Relaxed structures from a DFT study of Ga on In's site at the inversion domain boundary of the type IDB* on (10-10) in InN (P63mc)

They can include metastable forms and reference structures, such as a clean host or a free molecule. Learned potentials proposed many of the starting structures, and made any amorphous part.

A guest at one site (GaIn143N144), relaxed in r2SCAN:
288
Lattice="10.6427 0 0 0 11.4441 0 0 0 36.9844" pbc="T T T"
In -0.001 0.005 0.975
In 3.549 0.005 0.975
In 7.096 0.006 0.979
N -0.001 3.555 0.983
N 3.549 3.555 0.983
N 7.096 3.553 1
In 0.001 5.726 0.98
In 3.548 5.726 0.98
In 7.096 5.725 0.988
N 0 9.277 0.976
N 3.549 9.277 0.976
N 7.096 9.277 0.98
N 1.774 0.692 1.997
N 5.321 0.695 2.001
N 8.87 0.695 2.001
In 1.774 2.863 2.005
In 5.315 2.865 2.022
In 8.876 2.865 2.022
N 1.774 6.416 2.005
N 5.319 6.412 2.011
N 8.872 6.412 2.011
In 1.774 8.586 1.998
In 5.32 8.584 2.002
In 8.871 8.584 2.002
In 5.319 0.003 4.05
In 8.872 0.003 4.05
N 1.774 3.56 4.05
In 1.774 11.442 4.045
N 5.303 3.551 4.084
N 8.888 3.551 4.084
In 1.774 5.729 4.056
In 5.316 5.725 4.064
In 8.875 5.725 4.064
N 1.774 9.268 4.051
N 5.316 9.273 4.052
N 8.875 9.273 4.052
N 0.003 0.697 5.059
N 3.546 0.697 5.059
N 7.096 0.688 5.067
In 0.03 2.861 5.104
In 3.519 2.861 5.104
In 7.096 2.855 5.073
N 0.004 6.401 5.099
N 3.544 6.401 5.098
N 7.096 6.414 5.073
In 0.003 8.574 5.075
In 3.546 8.574 5.075
In 7.096 8.581 5.061
In 0.01 0.039 7.119
In 3.538 0.039 7.119
In 7.096 0.005 7.124
N 7.096 3.561 7.124
In 7.096 5.729 7.13
N 0.006 9.318 7.112
N 3.542 9.318 7.112
N 7.096 9.28 7.112
N 0.144 3.5 7.199
N 3.404 3.5 7.199
In 0.033 5.681 7.153
In 3.515 5.681 7.153
N 5.322 0.69 8.104
N 8.87 0.69 8.104
N 1.774 0.829 8.058
Ga 1.774 2.83 8.099
In 5.287 2.894 8.103
In 8.904 2.894 8.103
N 1.774 6.438 8.119
N 5.305 6.391 8.107
N 8.886 6.391 8.107
In 1.774 8.621 8.103
In 5.311 8.608 8.098
In 8.88 8.608 8.098
N 1.774 2.934 10.088
In 1.774 0.722 10.221
In 5.325 0.676 10.264
In 8.866 0.676 10.264
N 5.323 2.882 10.259
N 8.868 2.882 10.259
In 1.774 6.406 10.271
In 5.319 6.395 10.27
In 8.872 6.395 10.27
N 1.774 8.613 10.262
N 5.318 8.602 10.259
N 8.873 8.602 10.259
N 0.017 0.017 11.241
N 3.531 0.017 11.241
In 0.024 3.558 11.194
In 3.525 3.559 11.194
In 7.095 3.56 11.243
In 0.003 9.293 11.245
In 3.545 9.293 11.245
In 7.095 9.274 11.246
N 0.004 5.721 11.265
N 3.544 5.721 11.265
N 7.095 5.724 11.266
N 7.095 11.439 11.263
In 0.006 0.709 13.298
In 3.542 0.709 13.298
In 7.095 0.704 13.31
N 0.013 2.877 13.262
N 3.534 2.877 13.262
N 7.095 2.871 13.299
In 0.001 6.428 13.31
In 3.547 6.428 13.31
In 7.095 6.426 13.316
N 0 8.597 13.3
N 3.547 8.597 13.3
N 7.095 8.594 13.305
N 1.774 0.011 14.323
N 5.315 0.012 14.319
N 8.875 0.012 14.319
In 1.774 3.563 14.312
In 5.311 3.558 14.304
In 8.88 3.558 14.304
N 1.774 5.734 14.329
N 5.319 5.729 14.327
N 8.872 5.729 14.327
In 1.774 9.283 14.325
In 5.32 9.283 14.324
In 8.87 9.283 14.324
In 1.774 0.7 16.373
In 5.319 0.7 16.371
In 8.871 0.7 16.371
N 1.774 2.871 16.363
N 5.317 2.871 16.359
N 8.873 2.871 16.359
In 1.774 6.422 16.378
In 5.32 6.419 16.376
In 8.87 6.419 16.376
N 1.774 8.593 16.375
N 5.321 8.591 16.374
N 8.869 8.591 16.374
N 0 0.008 17.398
N 3.547 0.008 17.398
N 7.095 0.009 17.393
In 0.001 3.558 17.394
In 3.547 3.558 17.394
In 7.095 3.557 17.385
N 0 5.729 17.402
N 3.547 5.73 17.402
N 7.095 5.728 17.399
In 0 9.281 17.4
In 3.548 9.281 17.4
In 7.095 9.281 17.398
In 0 0.696 19.449
In 3.547 0.696 19.449
In 7.095 0.696 19.445
N 0 2.868 19.444
N 3.547 2.868 19.444
N 7.095 2.868 19.438
In 7.095 6.417 19.449
N 0 8.589 19.449
N 3.547 8.589 19.449
N 7.095 8.589 19.448
In 0 6.418 19.451
In 3.547 6.418 19.451
N 1.774 0.006 20.474
N 5.322 0.006 20.473
N 8.868 0.006 20.473
In 1.774 3.557 20.471
In 5.322 3.556 20.469
In 8.868 3.556 20.469
N 1.774 5.728 20.476
N 5.322 5.727 20.475
N 8.868 5.728 20.475
In 1.774 9.279 20.474
In 5.322 9.279 20.473
In 8.868 9.279 20.473
In 1.774 0.693 22.526
In 5.322 0.693 22.525
In 8.868 0.693 22.525
N 1.774 2.865 22.522
N 5.322 2.865 22.52
N 8.868 2.865 22.52
In 1.774 6.415 22.528
In 5.321 6.415 22.527
In 8.869 6.415 22.527
N 1.774 8.587 22.524
N 5.321 8.587 22.524
N 8.869 8.587 22.524
N -0.001 0.005 23.55
N 3.548 0.005 23.55
N 7.095 0.005 23.55
In -0.001 3.559 23.541
In 3.548 3.559 23.541
In 7.095 3.559 23.541
In 0 9.281 23.543
In 3.548 9.281 23.543
In 7.095 9.281 23.543
N 0 5.727 23.551
N 3.548 5.727 23.551
N 7.095 5.727 23.551
In 0 0.69 25.609
In 3.548 0.69 25.609
In 7.095 0.69 25.609
N 0 2.856 25.593
N 3.548 2.856 25.593
N 7.095 2.856 25.593
In 0 6.411 25.61
In 3.547 6.411 25.61
In 7.095 6.412 25.61
N 0 8.578 25.594
N 3.547 8.577 25.594
N 7.095 8.578 25.594
N 1.774 0.016 26.603
N 5.321 0.015 26.602
N 8.869 0.015 26.602
In 1.774 3.53 26.597
In 5.321 3.53 26.597
In 8.869 3.53 26.597
N 1.774 5.737 26.604
N 5.321 5.737 26.604
N 8.869 5.737 26.604
In 1.774 9.252 26.597
In 5.321 9.252 26.597
In 8.869 9.252 26.597
In 1.774 0.033 28.765
In 5.321 0.033 28.765
In 8.869 0.033 28.765
N 1.774 3.547 28.76
N 5.321 3.547 28.76
N 8.869 3.547 28.76
In 1.774 5.755 28.766
In 5.321 5.755 28.766
In 8.869 5.755 28.766
N 1.774 9.27 28.759
N 5.321 9.27 28.759
N 8.869 9.27 28.759
N 0 0.707 29.768
N 3.548 0.707 29.768
N 7.095 0.707 29.768
In 0 2.873 29.755
In 3.548 2.873 29.755
In 7.095 2.873 29.755
N 0 6.429 29.77
N 3.548 6.429 29.77
N 7.095 6.429 29.77
In 0 8.595 29.753
In 3.548 8.595 29.753
In 7.095 8.595 29.753
In 0 0.004 31.819
In 3.548 0.004 31.819
In 7.095 0.004 31.819
N -0.001 3.557 31.814
N 3.549 3.557 31.814
N 7.095 3.558 31.813
In 0 5.726 31.821
In 3.548 5.726 31.821
In 7.095 5.726 31.821
N 0 9.28 31.811
N 3.548 9.28 31.811
N 7.095 9.28 31.811
N 1.774 0.698 32.837
N 5.322 0.698 32.838
N 8.869 0.698 32.838
In 1.774 2.87 32.838
In 5.323 2.87 32.84
In 8.868 2.87 32.84
N 1.774 6.42 32.839
N 5.322 6.42 32.841
N 8.869 6.42 32.841
In 1.774 8.592 32.835
In 5.322 8.592 32.836
In 8.869 8.592 32.836
In 1.774 0.006 34.887
In 5.323 0.007 34.888
In 8.868 0.007 34.888
N 1.774 3.556 34.89
N 5.325 3.557 34.893
N 8.866 3.557 34.893
In 1.774 5.728 34.89
In 5.323 5.728 34.892
In 8.868 5.728 34.892
N 1.774 9.279 34.886
N 5.323 9.279 34.887
N 8.868 9.279 34.887
N 0 0.696 35.911
N 3.548 0.696 35.911
N 7.095 0.697 35.914
In -0.001 2.867 35.916
In 3.549 2.867 35.916
In 7.095 2.868 35.927
N 0 6.417 35.915
N 3.548 6.417 35.915
N 7.095 6.416 35.921
In 0 8.589 35.911
In 3.548 8.589 35.911
In 7.095 8.588 35.914

A guest at one site (GaIn143N144), relaxed in r2SCAN:
288
Lattice="10.6427 0 0 0 11.4441 0 0 0 36.9844" pbc="T T T"
In -0.001 0.014 0.99
In 3.537 0.017 0.997
In 7.104 0.017 0.997
N -0.001 3.566 0.976
N 3.543 3.565 0.98
N 7.098 3.565 0.98
In -0.001 5.738 0.976
In 3.545 5.737 0.979
In 7.096 5.737 0.979
N -0.001 9.287 0.979
N 3.543 9.29 0.981
N 7.098 9.29 0.981
N 1.761 0.703 2.037
N 5.321 0.704 2.006
N 8.88 0.703 2.037
In 1.768 2.876 2.006
In 5.32 2.874 1.998
In 8.873 2.876 2.006
N 1.771 6.426 2.003
N 5.321 6.429 1.996
N 8.87 6.426 2.003
In 1.771 8.598 2.007
In 5.32 8.6 1.999
In 8.87 8.598 2.007
N 5.32 3.573 4.044
In 5.32 5.743 4.047
N 5.32 9.288 4.05
In 1.754 0.018 4.097
In 5.32 0.016 4.057
In 8.886 0.018 4.097
N 1.756 3.563 4.057
N 8.884 3.563 4.057
In 1.761 5.741 4.055
In 8.879 5.741 4.055
N 1.773 9.295 4.053
N 8.867 9.295 4.053
N 3.547 0.714 5.07
N 7.093 0.714 5.07
In 10.641 2.835 5.088
In 3.546 2.879 5.057
In 7.095 2.879 5.057
N 3.543 6.424 5.066
N 7.097 6.424 5.066
N 10.642 6.465 5.074
In 3.545 8.592 5.065
In 7.095 8.592 5.065
In 10.642 8.637 5.089
N 10.641 0.652 5.23
In 3.513 0.024 7.119
In 7.127 0.024 7.119
Ga 10.642 0.007 7.118
N 3.532 3.57 7.112
N 7.108 3.57 7.112
N 10.641 3.604 7.104
In 3.534 5.743 7.125
In 7.106 5.743 7.125
In 10.641 5.755 7.119
N 3.547 9.307 7.111
N 7.093 9.307 7.111
N 10.642 9.467 7.111
N 1.635 0.634 8.028
N 9.006 0.634 8.028
N 5.32 0.691 8.092
In 1.748 2.857 8.075
In 5.32 2.902 8.097
In 8.893 2.857 8.075
N 5.32 6.41 8.101
N 1.765 6.467 8.092
N 8.876 6.467 8.091
In 5.32 8.622 8.104
In 1.751 8.68 8.101
In 8.89 8.68 8.101
In 1.747 0.633 10.215
In 8.894 0.633 10.215
N 1.772 2.84 10.233
N 8.869 2.84 10.233
In 5.321 0.67 10.255
N 5.321 2.876 10.256
In 1.77 6.407 10.25
In 5.321 6.382 10.262
In 8.871 6.407 10.25
N 1.769 8.611 10.261
N 5.321 8.588 10.264
N 8.873 8.611 10.261
In -0.001 3.534 11.224
In 3.535 3.54 11.232
In 7.106 3.54 11.232
N -0.001 5.704 11.247
In 3.548 9.271 11.248
In 7.093 9.271 11.248
N 3.534 11.437 11.232
N 7.108 11.437 11.232
N 3.537 5.708 11.251
N 7.104 5.708 11.251
In -0.001 9.268 11.266
N -0.001 11.428 11.266
In 0 0.696 13.306
In 3.54 0.691 13.291
In 7.102 0.691 13.291
N 0 2.864 13.29
N 3.544 2.859 13.292
N 7.098 2.859 13.292
In 0 6.403 13.303
In 3.546 6.411 13.304
In 7.097 6.411 13.304
N 0 8.571 13.314
N 3.547 8.58 13.303
N 7.096 8.58 13.303
N 5.321 -0.001 14.307
In 1.773 3.546 14.319
In 5.321 3.544 14.312
In 8.869 3.546 14.319
N 1.774 5.717 14.325
N 5.321 5.717 14.32
N 8.868 5.717 14.325
In 1.774 9.267 14.328
In 5.321 9.269 14.323
In 8.868 9.267 14.328
N 1.774 11.44 14.322
N 8.868 11.44 14.322
In 1.775 0.687 16.373
In 5.322 0.687 16.363
In 8.868 0.687 16.373
N 1.774 2.858 16.371
N 5.322 2.858 16.366
N 8.87 2.858 16.371
In 1.774 6.409 16.375
In 5.322 6.408 16.371
In 8.87 6.409 16.375
N 1.775 8.58 16.378
N 5.322 8.58 16.373
N 8.869 8.58 16.378
In 0 3.547 17.398
In 3.549 3.547 17.395
In 7.095 3.547 17.395
N 0 5.719 17.401
N 3.549 5.719 17.399
N 7.095 5.719 17.399
In 0 9.27 17.402
In 3.549 9.27 17.4
In 7.094 9.27 17.4
N 0 11.442 17.398
N 3.551 11.442 17.396
N 7.093 11.442 17.396
In 0.001 0.688 19.449
In 3.55 0.688 19.447
In 7.095 0.688 19.447
N 0.001 2.859 19.448
N 3.549 2.859 19.446
N 7.096 2.859 19.446
In 3.549 6.409 19.449
In 7.096 6.409 19.449
In 0.001 6.409 19.45
N 0.001 8.581 19.451
N 3.549 8.581 19.45
N 7.096 8.581 19.45
N 1.776 -0.001 20.474
N 5.322 -0.001 20.475
N 8.869 -0.001 20.474
In 1.775 3.549 20.472
In 5.322 3.549 20.472
In 8.869 3.549 20.472
N 1.775 5.721 20.476
N 5.322 5.721 20.476
N 8.869 5.721 20.476
In 1.775 9.272 20.475
In 5.322 9.272 20.475
In 8.869 9.272 20.475
In 1.775 0.688 22.526
In 5.323 0.688 22.527
In 8.87 0.688 22.526
N 1.775 2.86 22.524
N 5.323 2.86 22.524
N 8.87 2.86 22.524
In 1.775 6.41 22.527
In 5.323 6.41 22.527
In 8.87 6.41 22.527
N 1.775 8.582 22.526
N 5.323 8.582 22.526
N 8.87 8.582 22.526
In 0.001 3.555 23.543
In 3.549 3.555 23.543
In 7.096 3.555 23.543
In 0.001 9.277 23.544
In 3.549 9.277 23.545
In 7.096 9.277 23.545
N 0.001 0.001 23.551
N 3.549 0.001 23.552
N 7.096 0.001 23.552
N 0.001 5.723 23.551
N 3.549 5.723 23.552
N 7.096 5.723 23.552
In 0.001 0.688 25.61
In 3.549 0.688 25.61
In 7.096 0.688 25.61
N 0.001 2.854 25.595
N 3.549 2.854 25.595
N 7.096 2.854 25.595
In 0.001 6.41 25.609
In 3.549 6.41 25.61
In 7.096 6.41 25.61
N 0.001 8.576 25.596
N 3.549 8.576 25.596
N 7.096 8.576 25.596
N 1.775 0.015 26.605
N 5.323 0.015 26.605
N 8.87 0.015 26.605
In 1.775 3.529 26.598
In 5.323 3.529 26.598
In 8.87 3.529 26.598
N 1.775 5.736 26.603
N 5.323 5.736 26.603
N 8.87 5.736 26.603
In 1.775 9.251 26.599
In 5.323 9.251 26.599
In 8.87 9.251 26.599
In 1.775 0.034 28.768
In 5.322 0.034 28.768
In 8.869 0.034 28.768
N 1.775 3.548 28.76
N 5.322 3.548 28.76
N 8.869 3.548 28.76
In 1.775 5.756 28.766
In 5.322 5.756 28.766
In 8.87 5.756 28.766
N 1.775 9.271 28.761
N 5.322 9.271 28.761
N 8.869 9.271 28.761
N 0.001 0.709 29.771
N 3.549 0.709 29.772
N 7.096 0.709 29.772
In 0.001 2.875 29.754
In 3.549 2.875 29.755
In 7.096 2.875 29.755
N 0.001 6.431 29.768
N 3.549 6.431 29.769
N 7.096 6.431 29.769
In 0.001 8.597 29.755
In 3.549 8.597 29.756
In 7.096 8.597 29.756
In 0 0.008 31.823
In 3.549 0.008 31.825
In 7.094 0.008 31.825
N 0 3.561 31.812
N 3.549 3.561 31.813
N 7.095 3.561 31.813
In 0 5.73 31.819
In 3.549 5.73 31.82
In 7.095 5.73 31.82
N 0 9.284 31.813
N 3.548 9.284 31.814
N 7.095 9.284 31.814
N 1.774 0.702 32.843
N 5.322 0.702 32.849
N 8.869 0.702 32.843
In 1.774 2.875 32.836
In 5.322 2.874 32.839
In 8.869 2.875 32.836
N 1.774 6.425 32.838
N 5.322 6.425 32.84
N 8.869 6.425 32.838
In 1.774 8.597 32.837
In 5.322 8.598 32.84
In 8.869 8.597 32.837
In 1.773 0.013 34.894
In 5.321 0.014 34.903
In 8.869 0.013 34.894
N 1.773 3.564 34.887
N 5.321 3.563 34.891
N 8.869 3.564 34.887
In 1.774 5.735 34.888
In 5.321 5.735 34.891
In 8.869 5.735 34.888
N 1.773 9.286 34.888
N 5.321 9.287 34.891
N 8.869 9.286 34.888
N 0 0.703 35.923
N 3.543 0.703 35.927
N 7.099 0.703 35.927
In 0 2.875 35.912
In 3.546 2.874 35.915
In 7.097 2.874 35.915
N 0 6.426 35.911
N 3.546 6.427 35.913
N 7.096 6.427 35.913
In 0 8.598 35.914
In 3.546 8.599 35.916
In 7.096 8.599 35.916

A guest at one site (GaIn143N144), relaxed in r2SCAN:
288
Lattice="10.6427 0 0 0 11.4441 0 0 0 36.9844" pbc="T T T"
In 0 0.003 0.973
In 3.543 0.007 0.981
In 7.099 0.007 0.981
N 0 3.566 0.977
N 3.529 3.556 1.01
N 7.113 3.556 1.01
In 0 5.735 0.978
In 3.542 5.729 0.986
In 7.1 5.729 0.986
N 0 9.275 0.976
N 3.543 9.278 0.978
N 7.099 9.278 0.978
N 1.769 0.701 1.996
N 5.321 0.695 1.996
N 8.873 0.701 1.996
In 1.745 2.868 2.035
In 5.321 2.864 2.006
In 8.897 2.868 2.035
N 1.77 6.413 2.018
N 5.321 6.419 1.998
N 8.872 6.413 2.018
In 1.771 8.59 2.009
In 5.321 8.589 1.995
In 8.871 8.59 2.009
In 5.321 0.007 4.045
In 5.321 5.73 4.047
N 1.765 9.32 4.047
N 5.321 9.277 4.045
N 8.877 9.32 4.047
In 1.753 0.054 4.055
In 8.889 0.053 4.055
N 1.638 3.502 4.125
N 9.004 3.502 4.125
N 5.321 3.555 4.056
In 1.747 5.69 4.061
In 8.895 5.69 4.061
In 3.536 8.584 5.046
In 7.106 8.584 5.046
N 3.548 0.702 5.06
N 7.094 0.702 5.06
N 0 0.868 5.057
Ga 0 2.854 5.052
In 3.516 2.867 5.057
In 7.127 2.867 5.057
N 0 6.443 5.062
N 3.533 6.409 5.053
N 7.11 6.409 5.053
In 0 8.594 5.052
N 0 3.511 6.932
In 3.548 0.005 7.112
In 7.094 0.005 7.112
In 0 0.052 7.083
N 3.548 3.574 7.099
N 7.094 3.574 7.099
In 0 5.693 7.085
In 3.545 5.737 7.117
In 7.097 5.737 7.117
N 0 9.327 7.088
N 3.544 9.283 7.098
N 7.098 9.283 7.097
In 1.753 2.887 8.046
In 8.889 2.887 8.046
N 1.774 0.687 8.093
N 5.321 0.682 8.101
N 8.868 0.687 8.093
In 5.321 2.89 8.09
N 1.756 6.4 8.094
N 5.321 6.411 8.103
N 8.886 6.4 8.094
In 1.761 8.616 8.088
In 5.321 8.617 8.096
In 8.881 8.616 8.088
N 1.763 2.892 10.217
N 8.879 2.892 10.217
N 1.771 8.598 10.249
N 8.871 8.598 10.249
In 1.771 0.682 10.25
In 5.321 0.671 10.262
In 8.871 0.682 10.25
N 5.321 2.877 10.251
In 1.769 6.391 10.256
In 5.321 6.395 10.264
In 8.872 6.391 10.256
N 5.321 8.603 10.257
In 0 3.555 11.237
In 3.54 3.553 11.228
In 7.102 3.553 11.228
In 0 9.279 11.242
In 3.543 9.277 11.242
In 7.099 9.277 11.242
N 0 0.001 11.256
N 3.541 0 11.257
N 7.101 0 11.257
N 0 5.719 11.264
N 3.544 5.718 11.258
N 7.098 5.718 11.258
In 0 0.699 13.308
In 3.545 0.701 13.307
In 7.097 0.701 13.307
N 0 2.868 13.295
N 3.543 2.869 13.29
N 7.099 2.869 13.29
In 0 6.424 13.311
In 3.546 6.422 13.308
In 7.096 6.422 13.308
N 0 8.593 13.301
N 3.546 8.59 13.3
N 7.096 8.59 13.3
N 1.773 0.006 14.328
N 5.321 0.007 14.324
N 8.869 0.006 14.328
In 1.773 3.556 14.321
In 5.321 3.555 14.313
In 8.869 3.556 14.321
N 1.773 5.728 14.329
N 5.321 5.727 14.325
N 8.869 5.728 14.329
In 1.773 9.278 14.325
In 5.321 9.278 14.322
In 8.868 9.278 14.325
In 1.773 0.696 16.378
In 5.321 0.696 16.375
In 8.869 0.696 16.378
N 1.773 2.867 16.373
N 5.321 2.868 16.367
N 8.869 2.867 16.373
In 1.773 6.418 16.379
In 5.321 6.417 16.376
In 8.868 6.418 16.379
N 1.773 8.589 16.377
N 5.321 8.589 16.374
N 8.868 8.589 16.377
N -0.001 0.005 17.403
N 3.548 0.006 17.402
N 7.094 0.006 17.402
In -0.001 3.556 17.4
In 3.548 3.556 17.398
In 7.094 3.556 17.398
N -0.001 5.727 17.403
N 3.548 5.727 17.402
N 7.094 5.727 17.402
In -0.001 9.278 17.402
In 3.548 9.278 17.401
In 7.094 9.278 17.401
N 3.547 2.866 19.449
N 7.094 2.866 19.449
In -0.001 0.694 19.453
In 3.547 0.694 19.452
In 7.094 0.694 19.452
N -0.001 2.866 19.45
In -0.001 6.416 19.453
In 3.547 6.416 19.453
In 7.094 6.416 19.453
N -0.001 8.588 19.452
N 3.547 8.588 19.451
N 7.094 8.588 19.451
N 1.774 0.005 20.478
N 5.321 0.005 20.478
N 8.868 0.005 20.478
In 1.774 3.556 20.475
In 5.321 3.556 20.475
In 8.868 3.556 20.475
N 1.774 5.727 20.479
N 5.321 5.727 20.479
N 8.868 5.727 20.479
In 1.773 9.278 20.477
In 5.321 9.278 20.476
In 8.868 9.278 20.476
In 1.773 0.692 22.53
In 5.321 0.692 22.53
In 8.868 0.692 22.53
N 1.773 2.865 22.526
N 5.321 2.865 22.526
N 8.868 2.865 22.526
In 1.773 6.414 22.53
In 5.321 6.414 22.53
In 8.868 6.414 22.53
N 1.773 8.586 22.527
N 5.321 8.586 22.527
N 8.868 8.586 22.527
In -0.001 3.558 23.546
In 3.547 3.558 23.546
In 7.095 3.558 23.546
In -0.001 9.28 23.546
In 3.547 9.28 23.546
In 7.095 9.28 23.546
N -0.001 0.005 23.554
N 3.547 0.005 23.554
N 7.094 0.005 23.554
N -0.001 5.727 23.555
N 3.547 5.727 23.554
N 7.095 5.727 23.554
In -0.001 0.69 25.612
In 3.547 0.69 25.612
In 7.095 0.69 25.612
N -0.001 2.856 25.598
N 3.547 2.856 25.597
N 7.095 2.856 25.597
In -0.001 6.411 25.613
In 3.547 6.411 25.613
In 7.095 6.411 25.613
N -0.001 8.577 25.597
N 3.547 8.577 25.597
N 7.095 8.577 25.597
N 1.773 0.016 26.606
N 5.321 0.015 26.606
N 8.868 0.016 26.606
In 1.773 3.529 26.602
In 5.321 3.529 26.602
In 8.868 3.529 26.602
N 1.773 5.737 26.607
N 5.321 5.737 26.607
N 8.868 5.737 26.607
In 1.773 9.252 26.6
In 5.321 9.252 26.6
In 8.868 9.252 26.6
In 1.774 0.034 28.768
In 5.321 0.034 28.768
In 8.868 0.034 28.768
N 1.774 3.548 28.765
N 5.321 3.548 28.764
N 8.867 3.548 28.765
In 1.774 5.755 28.77
In 5.321 5.755 28.769
In 8.868 5.755 28.77
N 1.774 9.27 28.762
N 5.321 9.27 28.762
N 8.868 9.27 28.762
N -0.001 0.708 29.771
N 3.548 0.708 29.772
N 7.094 0.708 29.772
In -0.001 2.874 29.758
In 3.548 2.874 29.76
In 7.093 2.874 29.761
N -0.001 6.43 29.772
N 3.548 6.429 29.773
N 7.094 6.429 29.773
In -0.001 8.596 29.755
In 3.548 8.596 29.756
In 7.094 8.596 29.756
In 0 0.005 31.821
In 3.549 0.005 31.823
In 7.093 0.005 31.823
N 0 3.558 31.818
N 3.55 3.558 31.82
N 7.092 3.558 31.82
In 0 5.726 31.822
In 3.548 5.726 31.824
In 7.094 5.726 31.824
N 0 9.281 31.813
N 3.548 9.281 31.814
N 7.093 9.281 31.814
N 1.774 0.699 32.839
N 5.321 0.7 32.844
N 8.868 0.699 32.839
In 1.774 2.871 32.841
In 8.867 2.871 32.841
N 1.773 6.421 32.841
N 5.321 6.42 32.847
N 8.868 6.421 32.841
In 1.774 8.593 32.836
In 5.321 8.592 32.84
In 8.868 8.593 32.836
In 5.321 2.871 32.852
In 1.775 0.008 34.889
In 5.321 0.009 34.895
In 8.867 0.008 34.889
N 1.775 3.558 34.894
N 5.321 3.556 34.911
N 8.867 3.558 34.894
In 1.773 5.729 34.891
In 5.321 5.728 34.898
In 8.869 5.729 34.891
N 1.774 9.281 34.887
N 5.321 9.281 34.892
N 8.868 9.281 34.887
N 0 0.697 35.911
N 3.546 0.699 35.917
N 7.096 0.699 35.917
In 0 2.868 35.917
In 3.54 2.87 35.934
In 7.102 2.87 35.934
N 0 6.421 35.913
N 3.545 6.417 35.919
N 7.097 6.417 35.919
In 0 8.591 35.91
In 3.546 8.59 35.914
In 7.096 8.59 35.914
